Relaxed structures: P4/mbm Hf3Si2(100) on Fm-3m Cu(110)

2 cells of Hf3Si2(100) on 6 of Cu(110), with [010] along [001]; the film is strained by +3.9% and +2.2% in the plane and −1.4% along its normal. The learned potential PET-MAD placed the film on the substrate, for up to three pairs of terminations. DFT then relaxed up to 6 Å on each side of the interface, with the rest of the substrate held and the rest of the film rigid, and the same atoms of each slab alone.

The interface (60 Cu, 24 Hf and 16 Si atoms), relaxed in r2SCAN+rVV10:
100
Lattice="0 7.1388 0 -7.5718 0 0 0 0 38.4" pbc="T T F"
Cu -6.306 1.783 6.612
Cu -3.782 1.783 6.612
Cu -1.258 1.783 6.612
Cu -6.306 5.352 6.612
Cu -3.782 5.352 6.612
Cu -1.258 5.352 6.612
Cu -7.568 3.568 7.747
Cu -5.044 3.568 7.747
Cu -2.52 3.568 7.747
Cu -7.568 7.137 7.747
Cu -5.044 7.137 7.747
Cu -2.52 7.137 7.747
Cu -6.305 1.785 9.044
Cu -3.781 1.785 9.044
Cu -1.257 1.785 9.044
Cu -6.305 5.354 9.044
Cu -3.781 5.354 9.044
Cu -1.257 5.354 9.044
Cu -7.57 0 10.279
Cu -5.046 0 10.279
Cu -2.523 0 10.279
Cu -7.57 3.569 10.279
Cu -5.046 3.569 10.279
Cu -2.523 3.569 10.279
Cu -6.31 1.785 11.518
Cu -3.786 1.785 11.518
Cu -1.262 1.785 11.518
Cu -6.31 5.354 11.518
Cu -3.786 5.354 11.518
Cu -1.262 5.354 11.518
Cu -2.517 0.006 12.786
Cu -0.008 0.007 12.787
Cu -5.048 3.585 12.768
Cu -2.526 3.565 12.807
Cu 0 3.565 12.804
Cu -5.05 7.128 12.805
Cu -6.31 1.769 14.02
Cu -3.789 1.767 14.017
Cu -1.263 5.35 14.028
Cu -1.264 1.784 14.107
Cu -6.332 5.379 14.051
Cu -3.768 5.381 14.05
Cu -5.047 3.599 15.202
Cu -2.502 0.005 15.307
Cu -0.02 0.007 15.308
Cu -2.491 3.566 15.339
Cu -0.04 3.565 15.333
Cu -5.053 7.111 15.414
Cu -3.74 1.844 16.436
Cu -6.352 1.862 16.443
Cu -6.341 5.262 16.582
Cu -3.757 5.283 16.579
Cu -1.261 5.354 16.551
Cu -1.254 1.814 16.83
Cu -5.017 3.485 17.643
Cu -7.241 0.056 17.742
Cu -2.857 0.063 17.752
Cu -2.647 3.523 18.129
Cu -7.373 3.512 18.211
Cu -5.059 1.182 18.363
Hf -5.072 5.754 18.988
Hf -1.265 5.672 19.143
Si -1.279 3.021 19.99
Si -5.077 3.057 19.955
Hf -6.962 0.961 20.306
Hf -3.172 0.961 20.307
Hf -6.964 4.497 21.334
Hf -3.171 4.496 21.326
Si -5.067 6.619 21.642
Si -1.281 6.615 21.667
Hf -1.284 2.146 22.536
Hf -5.065 2.159 22.516
Si -5.066 4.83 23.37
Si -1.282 4.825 23.387
Hf -6.958 6.955 23.719
Hf -3.175 6.955 23.718
Hf -6.96 3.383 24.778
Hf -3.174 3.383 24.778
Si -5.067 1.265 25.123
Si -1.281 1.265 25.123
Hf -5.067 5.727 25.979
Hf -1.281 5.727 25.979
Si -5.067 3.049 26.833
Si -1.281 3.049 26.833
Hf -6.96 0.903 27.169
Hf -3.174 0.903 27.169
Hf -6.961 4.506 28.234
Hf -3.175 4.506 28.234
Si -5.067 6.605 28.589
Si -1.282 6.605 28.589
Hf -5.069 2.154 29.356
Hf -1.283 2.154 29.356
Si -5.067 4.839 30.349
Si -1.282 4.839 30.349
Hf -6.962 7.011 30.623
Hf -3.176 7.011 30.623
Hf -6.962 3.231 31.495
Hf -3.176 3.231 31.495
Si -5.066 1.377 31.912
Si -1.28 1.377 31.912

The strained slab of P4/mbm Hf3Si2(100) alone (24 Hf and 16 Si atoms), relaxed in r2SCAN+rVV10:
40
Lattice="0 7.1388 0 -7.5718 0 0 0 0 25.92" pbc="T T F"
Hf -5.062 5.738 6.573
Hf -1.283 5.738 6.573
Si -5.065 3.068 7.348
Si -1.279 3.068 7.348
Hf -6.958 0.987 7.683
Hf -3.172 0.988 7.683
Hf -6.958 4.547 8.692
Hf -3.172 4.546 8.694
Si -5.065 6.646 9.048
Si -1.279 6.646 9.048
Hf -5.065 2.177 9.919
Hf -1.278 2.177 9.919
Si -5.065 4.847 10.779
Si -1.279 4.847 10.779
Hf -6.958 6.986 11.104
Hf -3.172 6.986 11.105
Hf -6.958 3.417 12.172
Hf -3.172 3.417 12.172
Si -5.065 1.299 12.518
Si -1.279 1.299 12.518
Hf -5.064 5.761 13.373
Hf -1.278 5.761 13.373
Si -5.065 3.083 14.228
Si -1.279 3.083 14.228
Hf -6.958 0.938 14.564
Hf -3.172 0.938 14.564
Hf -6.959 4.541 15.629
Hf -3.173 4.541 15.629
Si -5.065 6.64 15.984
Si -1.279 6.64 15.984
Hf -5.066 2.188 16.751
Hf -1.28 2.188 16.751
Si -5.065 4.873 17.744
Si -1.279 4.873 17.744
Hf -6.96 7.046 18.018
Hf -3.174 7.046 18.018
Hf -6.96 3.265 18.89
Hf -3.174 3.265 18.89
Si -5.064 1.411 19.307
Si -1.278 1.411 19.307

The interface (60 Cu, 24 Hf and 16 Si atoms), relaxed in r2SCAN+rVV10:
100
Lattice="0 7.1388 0 -7.5718 0 0 0 0 38.4" pbc="T T F"
Cu -6.306 1.783 6.682
Cu -3.782 1.783 6.682
Cu -1.258 1.783 6.682
Cu -6.306 5.352 6.682
Cu -3.782 5.352 6.682
Cu -1.258 5.352 6.682
Cu -7.568 3.568 7.817
Cu -5.044 3.568 7.817
Cu -2.52 3.568 7.817
Cu -7.568 7.137 7.817
Cu -5.044 7.137 7.817
Cu -2.52 7.137 7.817
Cu -6.305 1.785 9.114
Cu -3.781 1.785 9.114
Cu -1.257 1.785 9.114
Cu -6.305 5.354 9.114
Cu -3.781 5.354 9.114
Cu -1.257 5.354 9.114
Cu -7.57 0 10.349
Cu -5.046 0 10.349
Cu -2.523 0 10.349
Cu -7.57 3.569 10.349
Cu -5.046 3.569 10.349
Cu -2.523 3.569 10.349
Cu -6.31 1.785 11.588
Cu -3.786 1.785 11.588
Cu -1.262 1.785 11.588
Cu -6.31 5.354 11.588
Cu -3.786 5.354 11.588
Cu -1.262 5.354 11.588
Cu -5.048 7.137 12.848
Cu -2.526 7.138 12.849
Cu -5.054 3.57 12.856
Cu -2.519 3.569 12.859
Cu -0.002 3.558 12.864
Cu -0.002 7.134 12.895
Cu -6.312 1.77 14.124
Cu -3.787 1.793 14.088
Cu -1.264 1.768 14.133
Cu -6.322 5.348 14.132
Cu -3.789 5.35 14.1
Cu -1.255 5.349 14.134
Cu -5.06 7.122 15.327
Cu -2.521 7.12 15.328
Cu -5.031 3.562 15.36
Cu -2.546 3.565 15.365
Cu -0.003 3.554 15.355
Cu -0.004 7.137 15.527
Cu -3.787 1.718 16.599
Cu -6.348 1.837 16.664
Cu -1.24 1.841 16.687
Cu -6.328 5.287 16.654
Cu -3.792 5.347 16.659
Cu -1.241 5.289 16.66
Cu -5.222 7.129 17.716
Cu -2.361 7.113 17.712
Cu -5.019 3.509 17.887
Cu -2.571 3.54 17.897
Cu -0.008 3.577 17.958
Cu -7.517 5.737 18.901
Hf -7.513 1.401 19.319
Hf -3.747 1.583 19.44
Si -1.941 6.609 19.849
Si -5.528 6.602 19.863
Hf -5.777 3.909 20.422
Hf -1.7 3.911 20.416
Si -5.654 1.288 21.408
Si -1.823 1.29 21.401
Hf -7.526 6.304 21.78
Hf -3.733 6.282 21.82
Hf -3.737 2.735 22.74
Hf -7.524 2.724 22.788
Si -5.636 4.807 23.109
Si -1.838 4.806 23.109
Hf -5.636 0.36 23.986
Hf -1.839 0.361 23.985
Si -5.63 3.03 24.832
Si -1.844 3.03 24.832
Hf -7.523 5.148 25.177
Hf -3.737 5.148 25.177
Hf -7.523 1.579 26.22
Hf -3.737 1.579 26.22
Si -5.631 6.6 26.565
Si -1.845 6.6 26.565
Hf -5.634 3.921 27.391
Hf -1.848 3.921 27.391
Si -5.632 1.235 28.276
Si -1.846 1.235 28.276
Hf -7.524 6.297 28.635
Hf -3.739 6.297 28.635
Hf -7.525 2.729 29.611
Hf -3.739 2.729 29.611
Si -5.633 4.841 29.944
Si -1.847 4.841 29.944
Hf -5.633 0.354 30.91
Hf -1.847 0.354 30.91
Si -5.633 3.131 31.634
Si -1.847 3.131 31.634
Hf -7.527 5.118 31.846
Hf -3.741 5.118 31.846

The strained slab of P4/mbm Hf3Si2(100) alone (24 Hf and 16 Si atoms), relaxed in r2SCAN+rVV10:
40
Lattice="0 7.1388 0 -7.5718 0 0 0 0 25.6" pbc="T T F"
Hf -7.521 1.552 6.619
Hf -3.735 1.558 6.626
Si -5.627 6.719 6.808
Si -1.843 6.719 6.808
Hf -5.633 3.925 7.592
Hf -1.837 3.925 7.592
Si -5.629 1.274 8.532
Si -1.84 1.274 8.532
Hf -7.521 6.244 8.805
Hf -3.735 6.245 8.807
Hf -7.521 2.721 9.87
Hf -3.735 2.723 9.867
Si -5.628 4.808 10.215
Si -1.842 4.808 10.215
Hf -5.628 0.334 11.101
Hf -1.841 0.334 11.101
Si -5.628 3.004 11.939
Si -1.842 3.004 11.939
Hf -7.521 5.121 12.284
Hf -3.735 5.121 12.284
Hf -7.521 1.552 13.327
Hf -3.735 1.552 13.327
Si -5.628 6.574 13.672
Si -1.842 6.574 13.672
Hf -5.631 3.894 14.498
Hf -1.845 3.894 14.498
Si -5.629 1.209 15.383
Si -1.843 1.209 15.383
Hf -7.522 6.271 15.742
Hf -3.736 6.271 15.742
Hf -7.523 2.703 16.718
Hf -3.737 2.703 16.718
Si -5.63 4.814 17.051
Si -1.844 4.814 17.051
Hf -5.63 0.328 18.017
Hf -1.844 0.328 18.017
Si -5.63 3.105 18.741
Si -1.844 3.105 18.741
Hf -7.524 5.092 18.953
Hf -3.739 5.092 18.953

The interface (60 Cu, 24 Hf and 16 Si atoms), relaxed in r2SCAN+rVV10:
100
Lattice="0 7.1388 0 -7.5718 0 0 0 0 38.4" pbc="T T F"
Cu -6.306 1.783 6.703
Cu -3.782 1.783 6.703
Cu -1.258 1.783 6.703
Cu -6.306 5.352 6.703
Cu -3.782 5.352 6.703
Cu -1.258 5.352 6.703
Cu -7.568 3.568 7.838
Cu -5.044 3.568 7.838
Cu -2.52 3.568 7.838
Cu -7.568 7.137 7.838
Cu -5.044 7.137 7.838
Cu -2.52 7.137 7.838
Cu -6.305 1.785 9.135
Cu -3.781 1.785 9.135
Cu -1.257 1.785 9.135
Cu -6.305 5.354 9.135
Cu -3.781 5.354 9.135
Cu -1.257 5.354 9.135
Cu -7.57 0 10.37
Cu -5.046 0 10.37
Cu -2.523 0 10.37
Cu -7.57 3.569 10.37
Cu -5.046 3.569 10.37
Cu -2.523 3.569 10.37
Cu -6.31 1.785 11.609
Cu -3.786 1.785 11.609
Cu -1.262 1.785 11.609
Cu -6.31 5.354 11.609
Cu -3.786 5.354 11.609
Cu -1.262 5.354 11.609
Cu -2.525 3.56 12.845
Cu -7.563 0.007 12.873
Cu -5.06 0.007 12.873
Cu -2.525 0.006 12.897
Cu -5.048 3.566 12.875
Cu -0.002 3.566 12.874
Cu -3.803 1.746 14.136
Cu -1.25 1.747 14.137
Cu -6.312 5.359 14.142
Cu -3.778 5.374 14.119
Cu -1.275 5.374 14.12
Cu -6.312 1.772 14.2
Cu -2.528 3.5 15.271
Cu -7.524 3.582 15.357
Cu -5.103 3.582 15.358
Cu -7.549 7.111 15.371
Cu -5.077 7.11 15.371
Cu -2.527 0.045 15.596
Cu -3.934 1.924 16.606
Cu -1.123 1.926 16.606
Cu -3.745 5.18 16.557
Cu -1.312 5.179 16.557
Cu -6.315 5.358 16.834
Cu -6.315 2.566 17.415
Cu -4.515 7.007 17.7
Cu -0.544 7.007 17.699
Cu -2.53 3.509 17.838
Cu -2.529 1.161 18.535
Cu -4.83 4.312 18.608
Cu -0.228 4.311 18.608
Si -4.625 1.816 18.98
Si -0.433 1.816 18.98
Hf -2.529 5.902 19.259
Hf -6.316 6.645 19.519
Hf -2.529 3.083 20.49
Hf -6.315 3.032 20.588
Si -4.488 5.155 20.871
Si -0.571 5.155 20.871
Hf -4.293 0.676 21.537
Hf -0.766 0.676 21.537
Si -4.42 3.341 22.525
Si -0.639 3.341 22.525
Hf -2.529 5.46 22.814
Hf -6.315 5.484 22.868
Hf -6.315 1.878 23.857
Hf -2.529 1.885 23.853
Si -4.422 6.937 24.208
Si -0.636 6.937 24.208
Hf -4.422 4.26 25.064
Hf -0.636 4.26 25.064
Si -4.422 1.582 25.919
Si -0.636 1.582 25.919
Hf -6.315 6.604 26.264
Hf -2.529 6.604 26.264
Hf -6.316 3.032 27.286
Hf -2.53 3.032 27.286
Si -4.422 5.154 27.634
Si -0.636 5.154 27.634
Hf -4.423 0.705 28.504
Hf -0.637 0.705 28.504
Si -4.422 3.376 29.347
Si -0.636 3.376 29.347
Hf -6.315 5.483 29.693
Hf -2.529 5.483 29.693
Hf -6.317 1.947 30.676
Hf -2.531 1.947 30.676
Si -4.422 6.98 31.082
Si -0.636 6.98 31.082
Hf -4.423 4.333 31.822
Hf -0.637 4.333 31.822

The strained slab of P4/mbm Hf3Si2(100) alone (24 Hf and 16 Si atoms), relaxed in r2SCAN+rVV10:
40
Lattice="0 7.1388 0 -7.5718 0 0 0 0 25.92" pbc="T T F"
Si -4.421 1.571 6.571
Si -0.635 1.571 6.571
Hf -6.314 6.877 6.997
Hf -2.529 6.877 6.997
Hf -6.314 3.031 7.863
Hf -2.528 3.031 7.863
Si -4.421 5.231 8.155
Si -0.635 5.231 8.155
Hf -4.422 0.74 9.147
Hf -0.635 0.74 9.147
Si -4.421 3.43 9.928
Si -0.635 3.43 9.928
Hf -6.314 5.526 10.249
Hf -2.528 5.526 10.249
Hf -6.314 1.99 11.348
Hf -2.528 1.99 11.348
Si -4.421 6.985 11.693
Si -0.635 6.985 11.693
Hf -4.421 4.308 12.548
Hf -0.635 4.308 12.548
Si -4.421 1.63 13.403
Si -0.635 1.63 13.403
Hf -6.314 6.652 13.749
Hf -2.528 6.652 13.749
Hf -6.315 3.081 14.771
Hf -2.529 3.081 14.771
Si -4.421 5.203 15.118
Si -0.635 5.203 15.118
Hf -4.422 0.753 15.988
Hf -0.636 0.753 15.988
Si -4.421 3.425 16.831
Si -0.635 3.425 16.831
Hf -6.314 5.531 17.177
Hf -2.528 5.531 17.177
Hf -6.316 1.996 18.161
Hf -2.53 1.996 18.161
Si -4.421 7.028 18.567
Si -0.635 7.028 18.567
Hf -4.422 4.381 19.306
Hf -0.636 4.381 19.306
